Relaxed point defects in In3GaSe3 (Pnnm)

Each is one defect in a periodic cell, named by the atoms that it adds and removes. Nearby atoms may have rearranged, and its site needn't be the most stable one. Unless it was free, the lattice is the bulk crystal's, which may come from another functional.

One interstitial Ga atom (Ga13In36Se36, charge +2, atomic moments summing to 0.6 μB), relaxed in r2SCAN+rVV10:
85
Lattice="0 0 -11.9331 0 -12.2291 0 -15.2217 0 0" pbc="T T T"
Se -8.513 -10.352 -11.867
Ga -14.629 -7.979 -11.932
In -12.526 -6.421 -11.93
Se -6.704 -1.859 -11.884
In -8.714 -7.345 -11.805
In -6.498 -4.856 -11.846
Se -4.049 -4.437 -9.951
Se -14.321 -4.247 -9.953
In -3.112 -1.962 -9.957
In -14.134 -1.266 -9.95
In -10.283 -0.155 -9.966
In -4.934 -12.07 -9.925
In -1.088 -10.959 -9.941
Ga -6.953 -10.388 -9.944
In -12.107 -10.264 -9.935
Se -6.015 -8.096 -9.947
Se -0.901 -7.977 -9.938
Se -11.171 -7.788 -9.94
Se -9.208 -4.13 -9.945
Ga -8.268 -1.84 -9.948
In -6.504 -4.879 -8.089
Se -8.518 -10.368 -8.008
In -8.72 -7.368 -8.043
In -12.529 -6.418 -7.955
In -2.695 -5.806 -7.963
Ga -0.593 -4.246 -7.959
Se -6.709 -1.874 -8.024
Se -3.396 -10.622 -7.898
Se -13.815 -10.339 -7.862
In -4.254 -8.125 -7.936
Ga -14.631 -7.977 -7.949
In -10.967 -4.099 -7.931
Se -1.413 -1.887 -7.882
Se -11.81 -1.596 -7.901
In -3.417 -2.053 -6.063
In -5.004 -11.995 -5.999
Ga -7.055 -10.387 -5.992
In -11.815 -10.178 -6.032
Se -6.175 -8.051 -6.03
Se -10.997 -7.689 -6.008
Se -4.244 -4.54 -6.016
Se -9.046 -4.185 -6.027
Ga -8.169 -1.85 -5.999
In -10.212 -0.229 -6.028
In -1.351 -10.747 -5.918
Se -0.88 -7.973 -5.91
Se -14.344 -4.259 -5.926
In -13.852 -1.496 -5.912
Se -3.62 -10.602 -3.978
Se -8.526 -10.361 -3.971
Se -13.485 -10.151 -3.961
In -4.456 -8.104 -3.983
Ga -14.545 -7.893 -3.976
In -8.677 -7.378 -3.966
In -12.416 -6.377 -3.969
In -2.805 -5.852 -3.99
In -6.546 -4.849 -3.995
Ga -0.676 -4.337 -3.983
In -10.761 -4.127 -3.976
Se -1.742 -2.082 -3.996
Se -6.694 -1.865 -3.989
Se -11.595 -1.627 -3.981
Ga -0.004 -0.014 -3.979
In -1.354 -10.739 -2.041
Ga -7.052 -10.376 -1.96
Se -0.877 -7.971 -2.032
Se -4.227 -4.54 -1.952
Se -14.343 -4.256 -2.048
Ga -8.164 -1.841 -1.968
In -13.853 -1.488 -2.046
In -10.212 -0.228 -1.956
In -5.005 -11.991 -1.935
In -11.808 -10.178 -1.899
Se -6.175 -8.04 -1.935
Se -10.979 -7.69 -1.944
Se -9.045 -4.176 -1.928
In -3.413 -2.049 -1.923
Se -3.411 -10.63 -0.058
Se -13.809 -10.339 -0.076
Se -1.408 -1.886 -0.098
Se -11.825 -1.605 -0.061
In -4.255 -8.127 -0.028
In -2.691 -5.809 -0.004
Ga -0.592 -4.247 -0.008
In -10.967 -4.102 -0.023

One interstitial Ga atom (Ga13In36Se36, charge -2, atomic moments summing to 0.6 μB), loosely relaxed in r2SCAN+rVV10:
85
Lattice="0 0 -11.9331 0 -12.2291 0 -15.2217 0 0" pbc="T T T"
Se -13.788 -10.331 -11.928
In -4.461 -7.965 -11.876
In -8.698 -7.347 -11.851
In -12.578 -6.404 -11.89
In -2.663 -5.823 -11.894
In -10.931 -4.139 -11.925
Se -11.788 -1.647 -11.931
In -6.492 -4.753 -11.725
In -4.921 -11.902 -10.006
In -1.222 -10.962 -10.031
Ga -7.03 -10.361 -9.974
In -11.947 -10.254 -9.984
In -3.247 -1.922 -9.998
Ga -8.204 -1.82 -9.954
In -10.295 -0.266 -9.974
Se -0.955 -7.995 -9.947
Se -11.187 -7.765 -9.931
Se -4.05 -4.412 -9.921
Se -14.293 -4.246 -9.944
Se -9.137 -4.134 -9.933
In -14.122 -1.258 -9.926
Se -6.062 -8.065 -9.714
Se -3.491 -10.674 -8.006
Se -8.619 -10.43 -8.05
Se -13.763 -10.346 -8.006
Ga -14.617 -8.01 -8.014
In -8.755 -7.332 -8.044
In -2.672 -5.904 -7.992
Ga -0.607 -4.273 -7.953
In -10.936 -4.129 -7.955
Se -6.692 -1.862 -7.984
Se -1.491 -1.91 -7.953
Se -11.745 -1.627 -7.988
In -12.568 -6.402 -7.945
In -6.409 -4.853 -7.939
In -4.325 -8.167 -7.524
In -1.055 -11.15 -6.079
Ga -7.197 -10.381 -6.007
In -11.964 -10.277 -6
Se -0.811 -8.019 -5.953
Se -11.135 -7.77 -5.977
Se -14.271 -4.241 -5.988
Se -9.092 -4.219 -5.995
In -3.375 -1.998 -5.985
Ga -8.198 -1.881 -5.995
In -14.027 -1.318 -5.977
In -10.288 -0.298 -5.974
In -4.941 -11.868 -5.939
Se -6.791 -7.939 -5.899
Se -4.085 -4.52 -5.935
In -3.507 -8.311 -4.796
Se -8.811 -10.54 -4.071
Se -3.19 -10.888 -3.969
Se -13.757 -10.333 -3.97
In -6.443 -4.916 -3.971
Ga -0.577 -4.252 -3.997
In -10.854 -4.171 -3.97
Se -6.729 -1.858 -3.992
Se -1.444 -1.906 -4.04
Se -11.715 -1.674 -3.992
Ga -14.611 -7.991 -3.932
In -8.885 -7.327 -3.923
In -12.518 -6.433 -3.931
In -2.654 -5.839 -3.823
Ga -5.803 -8.799 -3.517
Ga -7.109 -10.54 -2.248
In -4.965 -12.054 -1.98
In -11.964 -10.271 -1.965
Se -0.928 -8.013 -1.985
Se -4.123 -4.456 -1.956
Se -14.256 -4.245 -2.001
In -3.208 -2.005 -2.01
Ga -8.214 -1.841 -1.994
In -14.085 -1.279 -2.033
In -10.33 -0.312 -1.989
In -1.121 -11.028 -1.88
Se -11.144 -7.78 -1.906
Se -9.082 -4.182 -1.949
Se -6.344 -7.226 -1.72
Se -3.643 -10.47 -0.098
Se -8.431 -10.28 -0.116
Ga -14.661 -7.983 -0.001
Ga -0.539 -4.283 -0.015
Se -1.383 -1.927 -0.022
Se -6.707 -1.804 -0.025

One interstitial Se atom (Ga12In36Se37, charge +2), loosely relaxed in r2SCAN+rVV10:
85
Lattice="0 0 -11.9331 0 -12.2291 0 -15.2217 0 0" pbc="T T T"
Se -3.43 -10.747 -11.873
Se -8.485 -10.4 -11.925
In -10.885 -4.067 -11.883
Se -1.529 -2.044 -11.865
Se -11.752 -1.589 -11.879
Se -13.632 -10.26 -11.831
In -4.286 -8.261 -11.84
Ga -14.579 -7.988 -11.816
Ga -0.635 -4.351 -11.85
Ga -6.957 -10.457 -9.991
Ga -8.249 -1.745 -10.038
In -4.878 -12.011 -9.875
In -11.829 -10.142 -9.865
Se -6.112 -8.149 -9.943
Se -0.881 -8.024 -9.876
Se -4.302 -4.57 -9.927
Se -14.347 -4.302 -9.902
Se -9.036 -4.134 -9.889
In -3.342 -2.083 -9.896
In -14.132 -1.3 -9.906
In -10.344 -0.237 -9.943
In -1.099 -11.012 -9.849
Se -10.858 -7.655 -9.831
In -6.473 -4.25 -8.458
In -2.757 -5.964 -7.951
Se -3.482 -10.699 -7.898
Se -8.384 -10.404 -7.852
Se -13.66 -10.255 -7.921
Ga -14.584 -7.953 -7.929
In -9.097 -7.849 -7.857
In -12.601 -6.248 -7.924
Ga -0.667 -4.37 -7.949
In -10.904 -4.03 -7.918
Se -1.505 -2.028 -7.942
Se -6.824 -1.743 -7.897
Se -11.732 -1.544 -7.933
In -4.429 -8.204 -7.841
Se -7.129 -6.302 -7.182
In -1.051 -10.979 -5.985
Se -11.015 -7.657 -5.957
Se -4.201 -4.58 -5.996
Se -14.335 -4.302 -5.995
In -14.151 -1.289 -5.99
In -4.778 -12.1 -5.868
In -11.915 -10.167 -5.899
Se -0.869 -7.986 -5.948
In -3.215 -2.147 -5.897
In -10.361 -0.234 -5.902
Ga -6.954 -10.679 -5.759
Se -9.272 -4.069 -5.826
Ga -8.296 -1.807 -5.787
Se -5.891 -8.485 -5.647
In -2.689 -5.906 -4.06
In -6.601 -4.987 -4.144
Ga -14.618 -7.942 -3.954
Ga -0.578 -4.366 -3.97
Se -3.241 -10.84 -3.874
Se -8.525 -10.457 -3.871
Se -13.723 -10.258 -3.921
In -8.657 -7.441 -3.903
In -11.062 -3.966 -3.899
Se -6.71 -1.951 -3.927
Se -1.409 -2.02 -3.913
Se -11.868 -1.481 -3.903
In -4.025 -8.339 -3.79
In -12.616 -6.264 -3.829
Ga -6.944 -10.452 -1.955
Se -4.088 -4.634 -2.017
Se -9.18 -4.173 -1.979
In -3.289 -2.13 -1.965
Ga -8.239 -1.861 -1.977
In -10.271 -0.217 -1.954
In -4.901 -12.082 -1.925
In -11.884 -10.163 -1.937
Se -5.994 -8.148 -1.948
Se -0.852 -7.987 -1.882
Se -11.103 -7.643 -1.95
Se -14.318 -4.349 -1.92
In -14.127 -1.295 -1.883
In -1.033 -11.032 -1.817
In -6.511 -4.925 -0.269
In -2.582 -6.074 -0.179
In -8.644 -7.411 -0.054
In -12.636 -6.235 -0.04
Se -6.701 -1.9 -0.017

One interstitial Se atom (Ga12In36Se37, charge +4), relaxed in r2SCAN+rVV10:
85
Lattice="0 0 -11.9331 0 -12.2291 0 -15.2217 0 0" pbc="T T T"
Se -8.503 -10.377 -11.883
Ga -14.635 -7.957 -11.904
In -12.496 -6.463 -11.919
In -2.722 -5.775 -11.927
In -6.494 -4.842 -11.857
Ga -0.587 -4.277 -11.916
Se -6.702 -1.843 -11.9
In -8.709 -7.364 -11.822
Se -4.058 -4.39 -9.954
Se -14.295 -4.255 -9.955
In -3.065 -1.936 -9.967
Ga -8.263 -1.827 -9.953
In -10.279 -0.139 -9.964
In -4.949 -12.102 -9.924
In -1.11 -10.969 -9.941
Ga -6.957 -10.402 -9.94
In -12.162 -10.306 -9.927
Se -6.039 -8.106 -9.942
Se -0.926 -7.972 -9.937
Se -11.167 -7.85 -9.937
Se -9.174 -4.126 -9.949
In -14.107 -1.266 -9.949
In -6.514 -4.87 -8.064
Se -8.516 -10.389 -7.992
Ga -14.636 -7.947 -7.977
In -8.729 -7.395 -8.04
In -12.497 -6.453 -7.966
In -2.722 -5.765 -7.97
Ga -0.586 -4.268 -7.986
Se -6.718 -1.853 -8.009
Se -3.395 -10.598 -7.898
Se -13.886 -10.342 -7.858
In -4.268 -8.085 -7.937
In -10.935 -4.144 -7.935
Se -1.349 -1.879 -7.896
Se -11.789 -1.631 -7.911
In -11.867 -10.245 -6.067
In -3.361 -1.984 -6.101
In -5.013 -11.983 -5.983
In -1.414 -10.625 -5.958
Ga -7.053 -10.369 -5.971
Se -6.166 -8.042 -6.014
Se -11.022 -7.768 -6
Se -4.213 -4.458 -6.01
Se -9.047 -4.189 -6.006
Ga -8.17 -1.861 -5.976
In -13.826 -1.569 -5.994
In -10.21 -0.246 -6.02
Se -0.892 -7.923 -5.921
Se -14.325 -4.285 -5.942
Se -15.218 -12.208 -3.974
Se -3.527 -10.567 -3.977
Se -8.535 -10.363 -3.97
Se -13.578 -10.165 -3.956
In -4.432 -8.065 -3.983
Ga -14.584 -7.855 -3.973
In -8.671 -7.382 -3.969
In -12.373 -6.448 -3.969
In -2.841 -5.773 -3.991
In -6.545 -4.849 -3.991
Ga -0.633 -4.355 -3.987
In -10.787 -4.156 -3.978
Se -1.637 -2.047 -4.002
Se -6.685 -1.868 -3.987
Se -11.696 -1.658 -3.981
In -1.407 -10.638 -1.974
Ga -7.05 -10.367 -1.981
Se -6.17 -8.039 -1.952
Se -0.895 -7.934 -2.02
Se -4.198 -4.461 -1.96
Se -14.329 -4.294 -2.035
Ga -8.167 -1.86 -1.986
In -13.811 -1.589 -1.997
In -10.211 -0.252 -1.978
In -5.014 -11.991 -1.937
In -11.856 -10.246 -1.851
Se -11.007 -7.77 -1.949
Se -9.055 -4.188 -1.946
In -3.352 -1.985 -1.899
Se -3.423 -10.603 -0.052
Se -13.88 -10.348 -0.068
Se -1.34 -1.883 -0.101
Se -11.822 -1.634 -0.059
In -4.28 -8.088 -0.024
In -10.948 -4.144 -0.018

One interstitial Se atom (Ga12In36Se37, charge -2), relaxed in r2SCAN+rVV10:
85
Lattice="0 0 -11.9331 0 -12.2291 0 -15.2217 0 0" pbc="T T T"
Se -8.592 -10.286 -11.853
Se -3.248 -10.26 -11.88
In -8.792 -7.279 -11.91
In -3.212 -1.891 -10.087
Ga -6.912 -10.458 -9.966
In -11.947 -10.256 -9.976
Se -6.112 -8.09 -9.962
Se -0.89 -7.987 -9.973
Se -11.087 -7.772 -9.986
Se -4.15 -4.357 -10.028
Se -14.229 -4.32 -9.998
Se -9.171 -4.28 -9.984
Ga -8.364 -1.937 -9.994
In -14.257 -1.121 -10.03
In -10.412 -0.353 -10.015
In -1.303 -10.88 -9.868
In -5.057 -12.208 -9.113
Se -8.47 -10.418 -7.95
Se -13.748 -10.334 -8.001
Ga -14.63 -8.006 -7.997
In -4.286 -8.022 -7.99
In -8.747 -7.465 -7.994
In -12.575 -6.439 -8.014
In -2.716 -5.708 -8.05
In -6.477 -4.931 -8.043
Ga -0.51 -4.304 -8.022
In -11.005 -4.16 -8.035
Se -6.855 -1.98 -8.04
Se -1.363 -1.948 -8.038
Se -11.8 -1.671 -8.033
Se -3.413 -10.46 -7.807
Se -4.108 -4.369 -6.055
Se -9.204 -4.29 -6.074
Ga -8.358 -1.956 -6.068
In -3.21 -1.857 -6.063
In -14.238 -1.112 -6.109
In -11.974 -10.281 -5.994
Se -6.109 -8.041 -5.989
Se -0.872 -7.971 -6.001
Se -11.124 -7.791 -6.044
Se -14.232 -4.342 -6.05
In -10.413 -0.368 -6.048
In -1.195 -10.856 -5.932
Ga -7.039 -10.36 -5.923
In -5.015 -11.991 -5.359
Se -6.752 -2.163 -4.262
Se -1.221 -1.973 -4.157
Se -8.743 -10.137 -4.075
In -8.848 -7.211 -4.102
Ga -0.497 -4.346 -4.071
Se -3.236 -10.441 -3.98
Se -13.749 -10.342 -3.988
In -4.252 -8.058 -4.047
Ga -14.61 -8.004 -3.999
In -12.539 -6.429 -4.03
In -2.726 -5.717 -4.041
In -6.486 -5.007 -4.04
In -10.895 -4.171 -3.983
Se -11.798 -1.694 -4.039
Se -6.033 -11.808 -2.419
In -3.04 -1.803 -2.177
Ga -7.902 -1.319 -2.198
Se -6.153 -7.908 -2.064
Se -14.25 -4.33 -2.06
Se -4.088 -4.333 -2.091
Se -9.08 -4.131 -2.081
In -14.217 -1.191 -2.074
In -10.366 -0.417 -2.103
In -11.91 -10.296 -2.01
Ga -7.4 -9.979 -2.021
Se -0.882 -7.989 -2.026
Se -11.063 -7.791 -2.027
In -1.282 -10.934 -1.9
In -4.61 -0.359 -0.321
In -6.486 -4.925 -0.19
In -4.348 -7.927 -0.05
In -12.541 -6.411 -0.069
In -2.729 -5.667 -0.111
In -10.865 -4.167 -0.143
Se -11.742 -1.676 -0.093
Se -13.743 -10.334 -0.031
Ga -14.617 -8.002 -0.038
Ga -0.489 -4.316 -0.047
Se -6.894 -2.089 -0.025
Se -1.191 -1.966 -0.027

One interstitial Se atom (Ga12In36Se37, charge -4), loosely relaxed in r2SCAN+rVV10:
85
Lattice="0 0 -11.9331 0 -12.2291 0 -15.2217 0 0" pbc="T T T"
Se -8.641 -10.389 -11.924
In -12.396 -6.538 -11.854
In -6.219 -4.859 -11.932
In -10.888 -4.173 -11.919
Ga -0.698 -4.209 -11.914
Se -1.547 -1.863 -11.907
Se -11.745 -1.681 -11.919
Se -13.436 -10.423 -11.832
Ga -14.304 -8.16 -11.086
In -1.318 -10.529 -9.971
Ga -7.147 -10.418 -9.952
In -11.555 -10.317 -9.954
Se -6.253 -8.067 -9.956
Se -10.676 -7.844 -9.981
Se -8.992 -4.273 -9.97
Ga -8.121 -1.965 -9.96
In -4.985 -11.887 -9.932
Se -4.128 -4.474 -9.911
Se -14.412 -4.209 -9.927
In -3.393 -1.971 -9.926
In -14.132 -1.158 -9.936
In -10.212 -0.463 -9.949
Se -2.107 -7.787 -9.774
Ga -14.212 -8.142 -8.654
Se -13.392 -10.429 -8.032
Se -8.661 -10.402 -7.99
In -8.567 -7.204 -7.977
In -12.267 -6.537 -8.044
In -6.276 -4.833 -7.953
In -10.804 -4.17 -7.972
Se -6.669 -1.919 -7.951
Se -1.544 -1.817 -7.967
Se -11.703 -1.703 -7.954
Se -3.659 -10.547 -7.892
In -4.442 -8.002 -7.904
Ga -0.649 -4.158 -7.926
In -2.612 -5.879 -7.841
Se -0.478 -7.948 -6.797
In -5.099 -11.922 -5.965
Ga -7.248 -10.478 -5.978
In -11.714 -10.246 -5.987
Se -6.473 -8.121 -5.984
Se -10.912 -7.754 -5.953
Se -14.354 -4.142 -5.974
Ga -8.186 -1.909 -5.969
In -14.188 -1.085 -6.006
In -10.278 -0.374 -5.965
Se -4.222 -4.268 -5.914
Se -9.052 -4.238 -5.931
In -3.314 -1.82 -5.943
In -1.273 -10.631 -5.831
Ga -14.539 -7.988 -4.586
Se -13.585 -10.299 -4.09
Se -3.929 -10.568 -3.976
Se -8.697 -10.456 -3.964
In -4.66 -7.961 -4.031
In -8.598 -7.217 -3.974
In -12.499 -6.453 -4.024
In -2.789 -5.809 -4.02
Ga -0.638 -4.24 -3.992
In -10.924 -4.126 -3.987
Se -6.727 -1.877 -3.961
Se -1.477 -1.871 -3.977
Se -11.768 -1.638 -3.979
Se -1.505 -8.51 -3.871
In -6.313 -4.769 -3.907
In -5.062 -11.963 -1.981
Ga -7.201 -10.496 -1.989
In -11.866 -10.203 -2.026
Se -6.395 -8.146 -1.988
Se -11.059 -7.716 -2.048
Se -4.1 -4.39 -1.991
Se -14.389 -4.188 -1.987
Se -9.104 -4.197 -2.011
Ga -8.237 -1.874 -1.976
In -3.313 -1.9 -2.006
In -14.195 -1.16 -1.959
In -10.329 -0.307 -1.986
In -1.067 -10.57 -1.914
Se -0.463 -7.956 -1.045
In -4.46 -8.033 -0.073
In -8.579 -7.191 -0.059
In -2.334 -6.238 -0.052
Se -3.647 -10.58 -0.041
Se -6.665 -1.938 -0.034

One interstitial Se atom (Ga12In36Se37, charge +1, atomic moments summing to 0.6 μB), loosely relaxed in r2SCAN+rVV10:
85
Lattice="0 0 -11.9331 0 -12.2291 0 -15.2217 0 0" pbc="T T T"
Se -3.434 -10.701 -11.878
Se -8.498 -10.417 -11.909
In -12.558 -6.342 -11.904
Ga -0.613 -4.353 -11.859
In -10.876 -4.106 -11.876
Se -1.495 -2.031 -11.881
Se -11.749 -1.627 -11.881
Se -13.688 -10.294 -11.849
In -4.332 -8.224 -11.828
Ga -14.598 -7.986 -11.846
Ga -8.274 -1.774 -10.064
Ga -6.972 -10.48 -9.962
In -4.853 -11.981 -9.88
In -11.892 -10.157 -9.881
Se -6.167 -8.145 -9.918
Se -0.885 -8.026 -9.877
Se -11.005 -7.671 -9.894
Se -4.25 -4.519 -9.947
Se -14.319 -4.309 -9.914
Se -9.01 -4.163 -9.879
In -3.284 -2.045 -9.907
In -14.109 -1.294 -9.919
In -10.354 -0.233 -9.939
In -1.113 -10.999 -9.847
In -6.318 -4.09 -8.378
In -2.738 -5.941 -7.955
Ga -0.625 -4.368 -7.953
Se -1.447 -2.015 -7.956
Se -3.492 -10.653 -7.9
Se -13.696 -10.271 -7.91
Ga -14.598 -7.951 -7.919
In -8.95 -7.817 -7.926
In -12.565 -6.297 -7.919
In -10.897 -4.052 -7.934
Se -11.729 -1.558 -7.931
Se -6.861 -1.622 -7.915
Se -8.392 -10.555 -7.85
In -4.466 -8.15 -7.834
Se -6.938 -6.116 -7.131
In -1.073 -10.977 -5.971
Se -4.112 -4.525 -5.976
Se -14.319 -4.302 -5.98
In -14.14 -1.287 -5.985
In -4.759 -12.091 -5.86
In -11.947 -10.151 -5.888
Se -0.893 -7.989 -5.942
Se -11.052 -7.658 -5.932
In -3.138 -2.106 -5.897
In -10.373 -0.224 -5.897
Ga -6.962 -10.726 -5.772
Se -9.288 -4.083 -5.828
Ga -8.316 -1.82 -5.786
Se -5.97 -8.501 -5.675
In -6.61 -5.026 -4.206
In -2.673 -5.895 -4.038
Se -3.276 -10.796 -3.873
Se -8.527 -10.478 -3.873
Se -13.76 -10.277 -3.91
Ga -14.652 -7.947 -3.93
In -8.684 -7.473 -3.939
In -12.583 -6.344 -3.871
Ga -0.556 -4.354 -3.945
In -11.093 -3.996 -3.901
Se -6.711 -1.971 -3.944
Se -1.376 -1.997 -3.893
Se -11.889 -1.504 -3.901
In -4.094 -8.3 -3.821
Se -11.086 -7.699 -1.962
Se -4.086 -4.616 -2.009
Se -9.183 -4.192 -1.993
In -3.272 -2.12 -1.963
Ga -8.237 -1.884 -1.992
In -10.29 -0.255 -1.951
In -4.892 -12.064 -1.918
Ga -6.967 -10.463 -1.942
In -11.912 -10.203 -1.931
Se -6.033 -8.148 -1.947
Se -0.906 -7.999 -1.885
Se -14.312 -4.343 -1.914
In -14.118 -1.318 -1.87
In -1.035 -11.04 -1.833
In -6.532 -4.928 -0.264
In -2.604 -6.041 -0.159
In -8.691 -7.427 -0.014
Se -6.706 -1.911 -0.029

One interstitial Se atom (Ga12In36Se37, charge +3, atomic moments summing to 0.7 μB), loosely relaxed in r2SCAN+rVV10:
85
Lattice="0 0 -11.9331 0 -12.2291 0 -15.2217 0 0" pbc="T T T"
Se -3.585 -10.581 -11.886
Se -8.505 -10.361 -11.89
In -4.362 -8.064 -11.925
Ga -14.634 -7.956 -11.922
In -12.496 -6.451 -11.914
In -2.716 -5.797 -11.931
In -6.475 -4.853 -11.899
Ga -0.591 -4.27 -11.906
Se -6.656 -1.852 -11.926
In -8.71 -7.364 -11.848
In -1.134 -10.966 -9.976
Se -4.087 -4.411 -9.955
Se -9.113 -4.15 -9.992
In -3.13 -1.945 -9.969
Ga -8.22 -1.832 -9.98
In -10.256 -0.173 -9.983
In -4.97 -12.062 -9.908
Ga -7.001 -10.397 -9.91
In -12.092 -10.29 -9.924
Se -6.103 -8.081 -9.898
Se -0.924 -7.978 -9.948
Se -11.136 -7.823 -9.938
Se -14.298 -4.25 -9.945
In -14.085 -1.266 -9.917
Se -8.561 -10.377 -7.964
Ga -14.63 -7.957 -7.989
In -8.746 -7.378 -7.994
In -12.502 -6.431 -7.965
In -2.724 -5.777 -7.98
In -6.51 -4.866 -8.043
Ga -0.586 -4.272 -7.97
In -10.856 -4.165 -7.966
Se -6.716 -1.87 -8
Se -11.636 -1.651 -8.004
Se -3.382 -10.6 -7.879
Se -13.873 -10.339 -7.887
In -4.282 -8.098 -7.934
Se -1.405 -1.895 -7.913
In -13.892 -1.481 -6.193
In -11.898 -10.266 -6.052
In -3.386 -1.992 -6.093
Ga -7.072 -10.372 -5.967
Se -6.157 -8.046 -5.998
Se -11.066 -7.777 -5.988
Se -4.211 -4.476 -6.004
Se -14.302 -4.3 -5.965
Se -9.038 -4.201 -5.982
Ga -8.161 -1.869 -5.973
In -10.223 -0.268 -6.032
In -4.997 -11.951 -5.939
In -1.405 -10.629 -5.917
Se -0.883 -7.934 -5.928
Se -15.216 -12.212 -3.986
Se -3.51 -10.581 -3.958
Se -8.552 -10.357 -3.967
In -4.404 -8.087 -3.978
In -8.693 -7.374 -3.98
In -12.406 -6.439 -3.972
In -2.812 -5.781 -3.987
In -6.526 -4.855 -3.979
Ga -0.605 -4.355 -4.02
In -10.813 -4.133 -3.981
Se -1.62 -2.044 -4.02
Se -6.669 -1.873 -3.99
Se -11.713 -1.643 -4
Se -13.595 -10.169 -3.94
Ga -14.617 -7.86 -3.938
Ga -7.06 -10.36 -1.984
Se -6.18 -8.029 -1.976
Se -0.919 -7.928 -1.995
Se -11.01 -7.754 -1.956
Se -4.156 -4.45 -1.972
Se -14.337 -4.287 -2.032
Se -9.062 -4.183 -1.961
Ga -8.146 -1.857 -1.989
In -13.825 -1.583 -2.035
In -10.226 -0.284 -2.019
In -5.002 -11.966 -1.923
In -11.83 -10.24 -1.861
In -3.318 -1.962 -1.912
In -1.333 -10.747 -1.77
Se -1.351 -1.889 -0.071
Se -11.833 -1.63 -0.076
Se -13.817 -10.334 -0.048
In -10.935 -4.13 -0.022

One interstitial Se atom (Ga12In36Se37, charge -1, atomic moments summing to 0.6 μB), loosely relaxed in r2SCAN+rVV10:
85
Lattice="0 0 -11.9331 0 -12.2291 0 -15.2217 0 0" pbc="T T T"
Se -8.637 -10.256 -11.879
In -8.82 -7.242 -11.92
Se -1.227 -1.998 -11.913
Se -3.282 -10.305 -11.831
Ga -7.026 -10.374 -9.971
In -11.923 -10.248 -9.97
Se -6.148 -8.053 -9.965
Se -0.897 -8.003 -9.967
Se -11.081 -7.755 -9.977
Se -4.131 -4.387 -10.025
Se -14.23 -4.31 -9.962
Se -9.135 -4.23 -9.984
Ga -8.287 -1.89 -10.002
In -3.194 -1.918 -10.021
In -14.184 -1.168 -9.972
In -10.372 -0.338 -10.01
In -1.259 -10.927 -9.829
In -5.08 -12.093 -9.457
In -2.716 -5.767 -8.051
Se -6.735 -1.894 -8.078
Se -13.733 -10.317 -7.996
In -4.291 -8.098 -8
Ga -14.632 -7.989 -7.996
In -8.767 -7.429 -7.959
In -12.577 -6.415 -8.023
In -6.483 -4.915 -8.049
Ga -0.548 -4.306 -8.004
In -10.977 -4.159 -8.039
Se -1.412 -1.948 -7.977
Se -11.767 -1.661 -8.018
Se -8.511 -10.389 -7.947
Se -3.534 -10.597 -7.83
Se -9.158 -4.228 -6.098
Ga -8.261 -1.901 -6.091
In -14.174 -1.181 -6.054
In -1.165 -10.882 -5.959
In -11.957 -10.281 -5.988
Se -6.091 -8.051 -5.984
Se -0.885 -7.965 -6.009
Se -11.146 -7.778 -6.043
Se -4.113 -4.442 -6.048
Se -14.265 -4.296 -6.035
In -3.271 -1.915 -6.007
In -10.361 -0.35 -6.04
Ga -7.059 -10.352 -5.923
In -5.036 -11.988 -5.414
Se -6.713 -2.188 -4.244
Se -8.785 -10.091 -4.091
In -8.903 -7.195 -4.116
In -2.706 -5.775 -4.06
In -6.528 -5.051 -4.059
Se -1.311 -1.946 -4.09
Se -3.225 -10.508 -3.984
Se -13.763 -10.324 -3.999
In -4.227 -8.123 -4.042
Ga -14.626 -7.984 -4.004
In -12.551 -6.395 -4.024
Ga -0.528 -4.323 -4.049
In -10.852 -4.168 -4
Se -11.773 -1.692 -4.044
Se -6.113 -11.773 -2.508
Ga -7.933 -1.374 -2.206
Se -6.15 -7.885 -2.073
Se -4.083 -4.43 -2.074
Se -9.062 -4.08 -2.071
In -3.01 -2.001 -2.063
In -10.36 -0.387 -2.099
In -11.929 -10.285 -2.013
Ga -7.438 -9.935 -2.039
Se -0.881 -7.983 -2.009
Se -11.087 -7.776 -2.027
Se -14.27 -4.308 -2.045
In -14.167 -1.213 -2.046
In -1.224 -10.923 -1.902
In -4.599 -0.303 -0.559
In -6.515 -4.907 -0.163
In -12.532 -6.4 -0.051
In -2.702 -5.733 -0.074
In -10.85 -4.154 -0.132
Se -11.733 -1.661 -0.077
Se -13.737 -10.323 -0.015
Ga -14.615 -7.992 -0.021
In -4.375 -7.96 -0.045
Ga -0.481 -4.354 -0.007
Se -6.815 -2.035 -0.049
